Relaxed surfaces of In5Te3 (Cmcm)

Miller indices refer to the conventional cell with roughly a = 11.5 Å, b = 8.8 Å, c = 9.8 Å. A slab's termination, or an adsorbate's site, needn't be the most stable one. Unless it was free, the lattice is the bulk crystal's, which may come from another functional.

A (110) slab (10 In and 6 Te atoms), relaxed in RPBE with the first 10 atoms held:
16
Lattice="7.5351 0 0 0 9.9766 0 0 0 21.7097" pbc="T T F"
In 6.864 7.482 6.159
Te 3.441 7.482 6.958
In 3.876 0.563 7.725
In 3.876 4.425 7.725
Te 7.194 0 8.26
Te 7.194 4.988 8.26
In 5.243 7.482 9.406
In 1.699 2.494 9.611
In 1.55 7.482 9.599
In 5.54 2.494 9.804
Te 3.634 0.046 10.897
Te 3.634 4.942 10.897
In 6.925 5.554 11.48
In 6.925 9.411 11.48
Te 7.346 2.494 12.245
In 3.942 2.494 13.059

A (110) slab with O added as an adsorbate (10 In, 1 O and 6 Te atoms), relaxed in RPBE with the first 10 atoms held:
17
Lattice="7.5351 0 0 0 9.9766 0 0 0 21.7097" pbc="T T F"
In 6.864 7.482 6.159
Te 3.441 7.482 6.958
In 3.876 0.563 7.725
In 3.876 4.425 7.725
Te 7.194 0 8.26
Te 7.194 4.988 8.26
In 5.243 7.482 9.406
In 1.699 2.494 9.611
In 1.55 7.482 9.599
In 5.54 2.494 9.804
Te 3.683 5.151 10.969
Te 3.716 9.751 11.018
O 6.664 7.634 11.122
In 6.642 9.741 11.221
Te 0.056 2.052 12.487
In 6.453 5.894 12.561
In 3.316 2.462 12.95

A (110) slab with CO added as an adsorbate (1 C, 10 In, 1 O and 6 Te atoms), relaxed in RPBE with the first 10 atoms held:
18
Lattice="7.5351 0 0 0 9.9766 0 0 0 21.7097" pbc="T T F"
In 6.864 7.482 6.159
Te 3.441 7.482 6.958
In 3.876 0.563 7.725
In 3.876 4.425 7.725
Te 7.194 0 8.26
Te 7.194 4.988 8.26
In 5.243 7.482 9.406
In 1.699 2.494 9.611
In 1.55 7.482 9.599
In 5.54 2.494 9.804
Te 3.659 0.055 10.894
Te 3.659 4.933 10.894
In 6.919 5.542 11.475
In 6.919 9.423 11.475
Te 7.446 2.494 12.237
In 3.107 2.494 13.035
C 5.342 2.494 17.153
O 4.523 2.494 17.946

A (110) slab (10 In and 6 Te atoms), relaxed in RPBE with the first 10 atoms held:
16
Lattice="7.5351 0 0 0 9.9766 0 0 0 21.7097" pbc="T T F"
In 6.864 7.482 6.159
Te 3.441 7.482 6.958
In 3.876 0.563 7.725
In 3.876 4.425 7.725
Te 7.194 0 8.26
Te 7.194 4.988 8.26
In 5.243 7.482 9.406
In 1.699 2.494 9.611
In 1.55 7.482 9.599
In 5.54 2.494 9.804
Te 3.659 0.055 10.894
Te 3.659 4.933 10.894
In 6.919 5.542 11.475
In 6.919 9.423 11.475
Te 7.446 2.494 12.237
In 3.107 2.494 13.035

A (110) slab with H added as an adsorbate (1 H, 10 In and 6 Te atoms), relaxed in RPBE with the first 10 atoms held:
17
Lattice="7.5351 0 0 0 9.9766 0 0 0 21.7097" pbc="T T F"
In 6.864 7.482 6.159
Te 3.441 7.482 6.958
In 3.876 0.563 7.725
In 3.876 4.425 7.725
Te 7.194 0 8.26
Te 7.194 4.988 8.26
In 5.243 7.482 9.406
In 1.699 2.494 9.611
In 1.55 7.482 9.599
In 5.54 2.494 9.804
Te 3.576 0.2 11.178
Te 3.575 4.79 11.181
In 6.86 5.58 11.538
In 6.861 9.384 11.54
Te 7.155 2.494 12.419
In 4.219 2.495 12.862
H 3.71 2.49 14.527

A (110) slab with OH added as an adsorbate (1 H, 10 In, 1 O and 6 Te atoms), relaxed in RPBE with the first 10 atoms held:
18
Lattice="7.5351 0 0 0 9.9766 0 0 0 21.7097" pbc="T T F"
In 6.864 7.482 6.159
Te 3.441 7.482 6.958
In 3.876 0.563 7.725
In 3.876 4.425 7.725
Te 7.194 0 8.26
Te 7.194 4.988 8.26
In 5.243 7.482 9.406
In 1.699 2.494 9.611
In 1.55 7.482 9.599
In 5.54 2.494 9.804
Te 3.713 0.148 11.149
Te 3.713 4.84 11.149
In 6.946 5.566 11.581
In 6.946 9.398 11.581
Te 7.514 2.494 12.373
In 2.899 2.494 12.735
O 3.271 2.494 14.739
H 4.229 2.494 14.906

A (110) slab with H added as an adsorbate (1 H, 10 In and 6 Te atoms), relaxed in RPBE with the first 10 atoms held:
17
Lattice="7.5351 0 0 0 9.9766 0 0 0 21.7097" pbc="T T F"
In 6.864 7.482 6.159
Te 3.441 7.482 6.958
In 3.876 0.563 7.725
In 3.876 4.425 7.725
Te 7.194 0 8.26
Te 7.194 4.988 8.26
In 5.243 7.482 9.406
In 1.699 2.494 9.611
In 1.55 7.482 9.599
In 5.54 2.494 9.804
Te 3.701 0.183 11.162
Te 3.702 4.806 11.167
In 6.939 5.56 11.557
In 6.937 9.406 11.559
Te 0.011 2.495 12.362
In 2.944 2.494 12.771
H 3.357 2.487 14.467

A (110) slab with H added as an adsorbate (1 H, 10 In and 6 Te atoms), relaxed in RPBE with the first 10 atoms held:
17
Lattice="7.5351 0 0 0 9.9766 0 0 0 21.7097" pbc="T T F"
In 6.864 7.482 6.159
Te 3.441 7.482 6.958
In 3.876 0.563 7.725
In 3.876 4.425 7.725
Te 7.194 0 8.26
Te 7.194 4.988 8.26
In 5.243 7.482 9.406
In 1.699 2.494 9.611
In 1.55 7.482 9.599
In 5.54 2.494 9.804
Te 3.573 0.106 10.955
Te 3.772 5.015 11.105
In 6.684 5.143 11.291
In 6.803 9.418 11.492
H 7.411 6.603 11.951
Te 7.532 2.612 12.333
In 3.217 2.478 13.137
